Relaxed surfaces of YTmBi2 (R-3m)

Miller indices refer to the conventional cell with roughly a = 4.5 Å, c = 21.8 Å. A slab's termination, or an adsorbate's site, needn't be the most stable one. Unless it was free, the lattice is the bulk crystal's, which may come from another functional.

A (10-14) slab (6 Bi, 3 Tm and 3 Y atoms), relaxed in r2SCAN:
12
Lattice="4.4378 0 0 0 8.8755 0 0 0 21.6136" pbc="T T F"
Bi 0 4.47 7.539
Bi 0 8.846 7.572
Y 2.219 2.219 7.767
Tm 2.219 6.658 7.816
Tm 0 0 10.807
Bi 2.219 2.192 10.805
Y 0 4.438 10.807
Bi 2.219 6.683 10.809
Tm 2.219 2.218 13.798
Y 2.219 6.656 13.846
Bi 0 0.03 14.042
Bi 0 4.406 14.075

A (10-14) slab with H added as an adsorbate (12 Bi, 1 H, 6 Tm and 6 Y atoms), relaxed in r2SCAN with the first 16 atoms held:
25
Lattice="-8.8756 0 0 -4.4378 -8.8755 0 0 0 21.6136" pbc="T T F"
Bi -8.876 -4.406 6.289
Bi -4.438 -4.406 6.289
Bi -8.876 -0.03 6.322
Bi -4.438 -0.03 6.322
Y -11.094 -6.656 6.517
Y -6.657 -6.656 6.517
Tm -6.657 -2.218 6.566
Tm -2.219 -2.218 6.566
Bi -11.094 -6.683 9.555
Bi -6.657 -6.683 9.555
Y -8.876 -4.438 9.557
Y -4.438 -4.438 9.557
Bi -6.657 -2.192 9.559
Bi -2.219 -2.192 9.559
Tm -4.438 0 9.557
Tm 0 0 9.557
Tm -6.667 -6.721 12.549
Tm -11.102 -6.536 12.537
Y -6.665 -2.34 12.586
Y -2.228 -2.133 12.596
Bi -13.153 -8.843 12.811
Bi -9.05 -8.843 12.812
Bi -8.887 -4.464 12.845
Bi -4.444 -4.465 12.845
H -6.66 -8.831 13.077

A (10-14) slab with H added as an adsorbate (12 Bi, 1 H, 6 Tm and 6 Y atoms), relaxed in r2SCAN with the first 16 atoms held:
25
Lattice="-8.8756 0 0 -4.4378 -8.8755 0 0 0 21.6136" pbc="T T F"
Bi -8.876 -4.406 6.289
Bi -4.438 -4.406 6.289
Bi -8.876 -0.03 6.322
Bi -4.438 -0.03 6.322
Y -11.094 -6.656 6.517
Y -6.657 -6.656 6.517
Tm -6.657 -2.218 6.566
Tm -2.219 -2.218 6.566
Bi -11.094 -6.683 9.555
Bi -6.657 -6.683 9.555
Y -8.876 -4.438 9.557
Y -4.438 -4.438 9.557
Bi -6.657 -2.192 9.559
Bi -2.219 -2.192 9.559
Tm -4.438 0 9.557
Tm 0 0 9.557
Tm -6.657 -6.677 12.559
Tm -11.094 -6.645 12.557
Y -6.657 -2.223 12.615
Bi -13.281 -8.825 12.757
Bi -8.908 -8.825 12.757
Bi -8.842 -4.498 12.795
Bi -4.471 -4.498 12.795
Y -2.219 -2.223 12.902
H -2.219 -2.217 14.874

A (10-14) slab with H added as an adsorbate (12 Bi, 1 H, 6 Tm and 6 Y atoms), relaxed in r2SCAN with the first 16 atoms held:
25
Lattice="-8.8756 0 0 -4.4378 -8.8755 0 0 0 21.6136" pbc="T T F"
Bi -8.876 -4.406 6.289
Bi -4.438 -4.406 6.289
Bi -8.876 -0.03 6.322
Bi -4.438 -0.03 6.322
Y -11.094 -6.656 6.517
Y -6.657 -6.656 6.517
Tm -6.657 -2.218 6.566
Tm -2.219 -2.218 6.566
Bi -11.094 -6.683 9.555
Bi -6.657 -6.683 9.555
Y -8.876 -4.438 9.557
Y -4.438 -4.438 9.557
Bi -6.657 -2.192 9.559
Bi -2.219 -2.192 9.559
Tm -4.438 0 9.557
Tm 0 0 9.557
Tm -11.097 -6.667 12.537
Tm -6.654 -6.667 12.537
Bi -8.876 -8.704 12.677
Bi -4.438 -4.628 12.716
Y -6.492 -2.227 12.652
Y -2.383 -2.227 12.652
Bi -8.876 -4.432 12.826
Bi -8.876 -0.025 12.792
H -4.438 -2.215 13.595

A (10-14) slab with CO added as an adsorbate (12 Bi, 1 C, 1 O, 6 Tm and 6 Y atoms), relaxed in r2SCAN with the first 16 atoms held:
26
Lattice="-8.8756 0 0 -4.4378 -8.8755 0 0 0 21.6136" pbc="T T F"
Bi -8.876 -4.406 6.289
Bi -4.438 -4.406 6.289
Bi -8.876 -0.03 6.322
Bi -4.438 -0.03 6.322
Y -11.094 -6.656 6.517
Y -6.657 -6.656 6.517
Tm -6.657 -2.218 6.566
Tm -2.219 -2.218 6.566
Bi -11.094 -6.683 9.555
Bi -6.657 -6.683 9.555
Y -8.876 -4.438 9.557
Y -4.438 -4.438 9.557
Bi -6.657 -2.192 9.559
Bi -2.219 -2.192 9.559
Tm -4.438 0 9.557
Tm 0 0 9.557
Tm -11.092 -6.658 12.546
Tm -6.657 -6.662 12.583
Y -6.655 -2.216 12.595
Y -2.216 -2.214 12.598
Bi -8.879 -8.848 12.799
Bi -4.43 -8.847 12.8
Bi -8.88 -4.462 12.833
Bi -4.429 -4.462 12.831
C -6.604 -6.423 15.027
O -6.578 -6.305 16.152

A (10-14) slab with CO added as an adsorbate (12 Bi, 1 C, 1 O, 6 Tm and 6 Y atoms), relaxed in r2SCAN with the first 16 atoms held:
26
Lattice="-8.8756 0 0 -4.4378 -8.8755 0 0 0 21.6136" pbc="T T F"
Bi -8.876 -4.406 6.289
Bi -4.438 -4.406 6.289
Bi -8.876 -0.03 6.322
Bi -4.438 -0.03 6.322
Y -11.094 -6.656 6.517
Y -6.657 -6.656 6.517
Tm -6.657 -2.218 6.566
Tm -2.219 -2.218 6.566
Bi -11.094 -6.683 9.555
Bi -6.657 -6.683 9.555
Y -8.876 -4.438 9.557
Y -4.438 -4.438 9.557
Bi -6.657 -2.192 9.559
Bi -2.219 -2.192 9.559
Tm -4.438 0 9.557
Tm 0 0 9.557
Tm -11.094 -6.656 12.546
Tm -6.66 -6.653 12.55
Y -6.648 -2.231 12.626
Y -2.222 -2.222 12.593
Bi -8.871 -8.84 12.798
Bi -4.447 -8.838 12.791
Bi -8.882 -4.471 12.834
Bi -4.432 -4.475 12.83
C -6.912 -1.813 15.101
O -7.038 -1.611 16.207
